Relaxed surfaces of Mn3Fe8Si5 (Pm-3m)

Miller indices refer to the conventional cell with roughly a = 5.5 Å. A slab's termination, or an adsorbate's site, needn't be the most stable one. Unless it was free, the lattice is the bulk crystal's, which may come from another functional.

A (110) slab (32 Fe, 12 Mn and 20 Si atoms), relaxed in RPBE with the first 32 atoms held:
64
Lattice="7.9407 0 0 0.0144 11.2248 0 0 0 20.2682" pbc="T T F"
Mn 0 0 5.79
Si 3.97 0 5.767
Mn 0.007 5.612 5.79
Si 3.978 5.612 5.767
Fe 2.015 1.386 5.932
Fe 5.907 1.431 5.917
Si 0.004 2.806 5.924
Si 3.974 2.806 5.924
Fe 2.041 4.182 5.917
Fe 5.933 4.227 5.932
Fe 2.022 6.998 5.932
Fe 5.914 7.043 5.917
Si 0.011 8.419 5.924
Si 3.981 8.419 5.924
Fe 2.048 9.794 5.917
Fe 5.94 9.839 5.932
Fe 3.984 1.384 7.835
Fe 3.964 4.228 7.835
Fe 3.991 6.997 7.835
Fe 3.972 9.841 7.835
Si 1.985 0 7.873
Si 5.956 0 7.873
Fe 0.013 1.384 7.911
Mn 1.989 2.806 7.873
Mn 5.959 2.806 7.873
Fe 7.935 4.228 7.911
Si 1.992 5.612 7.873
Si 5.963 5.612 7.873
Fe 0.02 6.997 7.911
Mn 1.996 8.419 7.873
Mn 5.966 8.419 7.873
Fe 7.942 9.841 7.911
Si 0 0 9.778
Mn 3.97 0 9.849
Si 3.974 2.806 9.796
Si 0.007 5.612 9.778
Mn 3.978 5.612 9.849
Si 3.981 8.419 9.796
Fe 1.962 1.394 9.892
Fe 5.983 1.392 9.857
Si 0.004 2.806 9.866
Fe 1.965 4.221 9.857
Fe 5.986 4.218 9.892
Fe 1.969 7.007 9.892
Fe 5.99 7.004 9.857
Si 0.011 8.419 9.866
Fe 1.972 9.833 9.857
Fe 5.993 9.83 9.892
Fe 0.072 1.277 11.726
Fe 7.876 4.335 11.726
Fe 0.079 6.89 11.726
Fe 7.883 9.948 11.726
Fe 3.915 1.416 11.76
Fe 4.032 4.196 11.76
Fe 3.923 7.028 11.76
Fe 4.04 9.809 11.76
Si 5.886 0.074 11.925
Si 2.062 5.538 11.925
Si 5.893 5.687 11.925
Si 2.07 11.15 11.925
Mn 1.948 2.83 11.973
Mn 5.999 2.782 11.973
Mn 1.956 8.442 11.973
Mn 6.007 8.395 11.973

A (110) slab (32 Fe, 12 Mn and 20 Si atoms), relaxed in RPBE with the first 32 atoms held:
64
Lattice="7.9407 0 0 0.0144 11.2248 0 0 0 20.2682" pbc="T T F"
Si 5.916 0.062 5.845
Mn 1.967 2.822 5.82
Mn 5.981 2.79 5.82
Si 2.032 5.551 5.845
Si 5.923 5.674 5.845
Mn 1.974 8.435 5.82
Mn 5.988 8.402 5.82
Si 2.039 11.163 5.845
Fe 0.067 1.324 6.02
Fe 3.923 1.39 5.993
Fe 4.024 4.222 5.993
Fe 7.881 4.288 6.02
Fe 0.074 6.937 6.02
Fe 3.931 7.003 5.993
Fe 4.032 9.835 5.993
Fe 7.888 9.901 6.02
Si 0 0 7.911
Mn 3.97 0 7.911
Fe 1.94 1.37 7.911
Fe 5.984 1.368 7.911
Si 0.004 2.806 7.911
Si 3.974 2.806 7.911
Fe 1.964 4.244 7.911
Fe 6.008 4.243 7.911
Si 0.007 5.612 7.911
Mn 3.978 5.612 7.911
Fe 1.947 6.982 7.911
Fe 5.991 6.98 7.911
Si 0.011 8.419 7.911
Si 3.981 8.419 7.911
Fe 1.971 9.857 7.911
Fe 6.015 9.855 7.911
Si 5.939 0.011 9.906
Fe 0.008 1.374 9.852
Fe 3.981 1.394 9.874
Mn 1.981 2.804 9.911
Mn 5.967 2.808 9.911
Fe 3.967 4.218 9.874
Fe 7.94 4.238 9.852
Si 2.009 5.602 9.906
Si 5.947 5.623 9.906
Fe 0.015 6.987 9.852
Fe 3.988 7.007 9.874
Mn 1.988 8.417 9.911
Mn 5.974 8.42 9.911
Fe 3.974 9.831 9.874
Fe 7.947 9.85 9.852
Si 2.016 11.214 9.906
Fe 2.02 1.38 11.834
Si 0.004 2.806 11.84
Si 3.974 2.806 11.811
Fe 5.928 4.232 11.834
Fe 2.027 6.993 11.834
Si 0.011 8.419 11.84
Si 3.981 8.419 11.811
Fe 5.935 9.844 11.834
Fe 5.899 1.431 11.851
Fe 2.049 4.182 11.851
Fe 5.906 7.043 11.851
Fe 2.056 9.794 11.851
Mn 0 0 11.981
Si 3.97 0 11.975
Mn 0.007 5.612 11.981
Si 3.978 5.612 11.975

A (110) slab with N added as an adsorbate (32 Fe, 12 Mn, 1 N and 20 Si atoms), relaxed in RPBE with the first 32 atoms held:
65
Lattice="7.9407 0 0 0.0144 11.2248 0 0 0 20.2682" pbc="T T F"
Mn 0 0 5.79
Si 3.97 0 5.767
Mn 0.007 5.612 5.79
Si 3.978 5.612 5.767
Fe 2.015 1.386 5.932
Fe 5.907 1.431 5.917
Si 0.004 2.806 5.924
Si 3.974 2.806 5.924
Fe 2.041 4.182 5.917
Fe 5.933 4.227 5.932
Fe 2.022 6.998 5.932
Fe 5.914 7.043 5.917
Si 0.011 8.419 5.924
Si 3.981 8.419 5.924
Fe 2.048 9.794 5.917
Fe 5.94 9.839 5.932
Fe 3.984 1.384 7.835
Fe 3.964 4.228 7.835
Fe 3.991 6.997 7.835
Fe 3.972 9.841 7.835
Si 1.985 0 7.873
Si 5.956 0 7.873
Fe 0.013 1.384 7.911
Mn 1.989 2.806 7.873
Mn 5.959 2.806 7.873
Fe 7.935 4.228 7.911
Si 1.992 5.612 7.873
Si 5.963 5.612 7.873
Fe 0.02 6.997 7.911
Mn 1.996 8.419 7.873
Mn 5.966 8.419 7.873
Fe 7.942 9.841 7.911
Si 0.004 2.806 9.823
Si 3.973 2.806 9.812
Si 7.941 5.623 9.786
Fe 5.978 7.013 9.84
Si 0.01 8.419 9.834
Si 3.981 8.419 9.784
Fe 1.984 9.824 9.841
Si 0.021 11.214 9.787
Mn 3.964 0.016 9.858
Fe 1.939 1.383 9.903
Fe 6.016 1.392 9.885
Fe 1.932 4.221 9.884
Fe 6.009 4.228 9.905
Mn 3.983 5.597 9.858
Fe 1.974 7.002 9.879
Fe 5.988 9.836 9.879
Fe 0.076 6.956 11.725
Fe 3.935 7.05 11.747
Fe 4.028 9.787 11.746
Fe 7.887 9.88 11.726
Fe 3.911 1.44 11.78
Fe 4.035 4.172 11.781
Si 5.86 0.021 11.926
Fe 0.066 1.139 11.857
Fe 7.883 4.474 11.855
Si 2.088 5.592 11.925
Si 5.878 5.731 11.903
Mn 1.971 8.428 11.945
Mn 5.992 8.409 11.945
Si 2.085 11.107 11.903
Mn 6.032 2.704 12.086
Mn 1.913 2.909 12.085
N 7.942 2.806 12.607

A (110) slab (48 Fe, 18 Mn and 30 Si atoms), relaxed in r2SCAN with the first 32 atoms held:
96
Lattice="7.8399 0 0 0.0245 11.0786 0 0 0 24.0995" pbc="T T F"
Si 1.96 0 11.089
Si 5.88 0 11.089
Fe 0.019 1.371 11.054
Fe 3.939 1.371 11.124
Mn 1.966 2.77 11.089
Mn 5.886 2.77 11.089
Fe 3.914 4.168 11.124
Fe 7.834 4.168 11.054
Si 1.972 5.539 11.089
Si 5.892 5.539 11.089
Fe 0.031 6.91 11.054
Fe 3.951 6.91 11.124
Mn 1.978 8.309 11.089
Mn 5.898 8.309 11.089
Fe 3.926 9.707 11.124
Fe 7.846 9.707 11.054
Mn 0 0 13.046
Si 3.92 0 13.046
Fe 1.982 1.349 13.046
Fe 5.842 1.356 13.046
Si 0.006 2.77 13.046
Si 3.926 2.77 13.046
Fe 2.01 4.183 13.046
Fe 5.87 4.19 13.046
Mn 0.012 5.539 13.046
Si 3.932 5.539 13.046
Fe 1.995 6.888 13.046
Fe 5.854 6.895 13.046
Si 0.018 8.309 13.046
Si 3.938 8.309 13.046
Fe 2.022 9.723 13.046
Fe 5.882 9.73 13.046
Mn 1.901 2.754 7.048
Mn 5.952 2.785 7.048
Mn 1.913 8.294 7.048
Mn 5.964 8.324 7.048
Si 5.76 0.003 7.125
Fe 3.946 1.423 7.128
Fe 3.906 4.116 7.128
Si 2.092 5.537 7.125
Si 5.773 5.542 7.125
Fe 3.958 6.962 7.128
Fe 3.918 9.656 7.128
Si 2.104 11.076 7.125
Fe 0.049 1.194 7.182
Fe 7.803 4.345 7.182
Fe 0.061 6.733 7.182
Fe 7.815 9.885 7.182
Mn 3.92 0 9.101
Fe 1.902 1.358 9.106
Fe 5.906 1.363 9.116
Si 0.006 2.77 9.112
Si 3.926 2.77 9.143
Fe 1.946 4.176 9.116
Fe 5.951 4.182 9.106
Mn 3.932 5.539 9.101
Fe 1.914 6.897 9.106
Fe 5.919 6.903 9.116
Si 0.018 8.309 9.112
Si 3.938 8.309 9.143
Fe 1.958 9.715 9.116
Fe 5.963 9.721 9.106
Si 0 0 9.249
Si 0.012 5.539 9.249
Si 5.893 0.005 15.036
Fe 0.031 1.374 14.99
Fe 3.933 1.36 14.96
Mn 1.972 2.779 15.032
Mn 5.881 2.76 15.032
Fe 3.919 4.179 14.96
Fe 7.821 4.165 14.99
Si 1.959 5.534 15.036
Si 5.905 5.545 15.036
Fe 0.043 6.914 14.99
Fe 3.945 6.899 14.96
Mn 1.984 8.318 15.032
Mn 5.893 8.3 15.032
Fe 3.931 9.719 14.96
Fe 7.834 9.704 14.99
Si 1.972 11.073 15.036
Si 0.006 2.77 16.867
Si 3.926 2.77 16.893
Si 0.018 8.309 16.867
Si 3.938 8.309 16.893
Si 0 0 17.033
Fe 1.9 1.418 17.008
Fe 5.907 1.388 17.026
Fe 5.952 4.122 17.008
Fe 1.945 4.151 17.026
Si 0.012 5.539 17.033
Fe 5.919 6.928 17.026
Fe 1.912 6.957 17.008
Fe 1.957 9.69 17.026
Fe 5.964 9.661 17.008
Mn 3.92 0 17.05
Mn 3.932 5.539 17.05

A (100) slab (32 Fe, 12 Mn and 20 Si atoms), relaxed in r2SCAN with the first 32 atoms held:
64
Lattice="7.8277 0 0 0 7.8399 0 0 0 23.9601" pbc="T T F"
Si 1.957 1.948 9.91
Si 5.871 1.948 9.91
Mn 0 3.908 9.91
Si 3.914 3.908 9.91
Si 1.957 5.868 9.91
Si 5.871 5.868 9.91
Si 0 7.828 9.91
Mn 3.914 7.828 9.91
Fe 0 1.925 11.259
Fe 3.914 1.985 11.266
Fe 1.992 3.889 11.281
Fe 5.836 3.889 11.281
Fe 3.914 5.845 11.259
Fe 0 5.905 11.266
Fe 1.922 7.809 11.281
Fe 5.906 7.809 11.281
Mn 1.957 1.942 12.679
Mn 5.871 1.942 12.679
Si 0 3.902 12.679
Si 3.914 3.902 12.679
Mn 1.957 5.862 12.679
Mn 5.871 5.862 12.679
Si 0 7.822 12.679
Si 3.914 7.822 12.679
Fe 0 1.898 14.093
Fe 3.914 1.958 14.1
Fe 1.992 3.914 14.078
Fe 5.836 3.914 14.078
Fe 3.914 5.818 14.093
Fe 0 5.878 14.1
Fe 1.922 7.834 14.078
Fe 5.906 7.834 14.078
Mn 1.955 2.002 6.961
Mn 5.873 2.002 6.961
Mn 1.959 5.922 6.961
Mn 5.869 5.922 6.961
Si 3.914 3.911 7.197
Si 0 7.831 7.197
Si 0 3.9 7.345
Si 3.914 7.82 7.345
Fe 1.92 0.02 8.533
Fe 5.907 0.02 8.533
Fe 0 1.904 8.537
Fe 3.914 1.964 8.548
Fe 1.993 3.94 8.533
Fe 5.834 3.94 8.533
Fe 3.914 5.824 8.537
Fe 0 5.884 8.548
Si 1.969 1.985 15.44
Si 5.858 1.985 15.44
Si 1.944 5.905 15.44
Si 5.883 5.905 15.44
Si 3.914 3.814 15.473
Mn 0 3.879 15.538
Si 0 7.734 15.473
Mn 3.914 7.799 15.538
Fe 0 1.761 16.863
Fe 3.914 5.681 16.863
Fe 3.914 1.868 17.046
Fe 0 5.788 17.046
Fe 1.912 0.152 17.054
Fe 5.915 0.152 17.054
Fe 2.001 4.072 17.054
Fe 5.826 4.072 17.054

A (111) slab (32 Fe, 12 Mn and 20 Si atoms, net moment 3.3 μB), relaxed in r2SCAN with the first 20 atoms held:
64
Lattice="7.8277 0 0 3.9138 6.7931 0 0 0 27.0699" pbc="T T F"
Fe 3.914 2.233 11.919
Fe 7.828 2.204 11.972
Fe 5.836 5.65 11.976
Fe 9.819 5.65 11.976
Mn 1.957 3.382 12.754
Mn 5.871 3.382 12.754
Si 3.914 6.779 12.754
Mn 7.828 6.779 12.754
Fe 1.922 1.115 13.533
Fe 5.906 1.115 13.533
Fe 3.914 4.56 13.537
Fe 7.828 4.531 13.59
Si 3.914 2.248 14.353
Si 7.828 2.248 14.353
Si 5.871 5.644 14.353
Si 9.785 5.644 14.353
Fe 3.914 6.757 15.115
Fe 5.906 3.381 15.172
Fe 9.75 3.381 15.172
Fe 7.828 6.728 15.168
Fe 5.893 5.6 7.235
Fe 3.863 2.263 7.402
Si 5.924 3.319 8.004
Si 9.685 3.408 8.025
Si 7.87 6.741 8.023
Si 0.029 0 8.082
Fe 3.924 4.439 8.734
Fe 7.777 4.5 8.721
Fe 2.029 1.124 8.765
Fe 5.839 1.113 8.763
Mn 7.824 2.242 9.399
Mn 9.786 5.638 9.392
Si 3.929 2.266 9.647
Mn 5.872 5.655 9.582
Fe 3.926 0.028 10.376
Fe 1.982 3.368 10.369
Fe 5.846 3.368 10.379
Fe 11.735 6.791 10.421
Si 1.947 1.114 11.142
Si 5.884 1.115 11.143
Si 3.908 4.515 11.136
Si 7.834 4.516 11.145
Mn 1.947 1.117 15.947
Si 7.836 4.515 15.922
Mn 5.865 1.115 16.005
Mn 3.94 4.543 15.964
Fe 3.864 2.289 16.793
Fe 7.84 2.314 16.761
Fe 9.758 5.62 16.751
Fe 5.938 5.668 16.89
Si 7.776 0.044 17.491
Si 3.994 0.062 17.486
Si 5.833 3.243 17.507
Si 9.749 3.417 17.582
Fe 7.653 4.556 18.312
Fe 1.962 1.142 18.379
Fe 3.913 4.518 18.364
Fe 5.85 1.057 18.518
Si 3.897 2.247 19.222
Mn 7.848 2.32 19.357
Mn 9.662 5.466 19.384
Fe 5.695 4 19.74
Fe 7.109 6.441 19.65
Mn 4.532 6.406 19.943
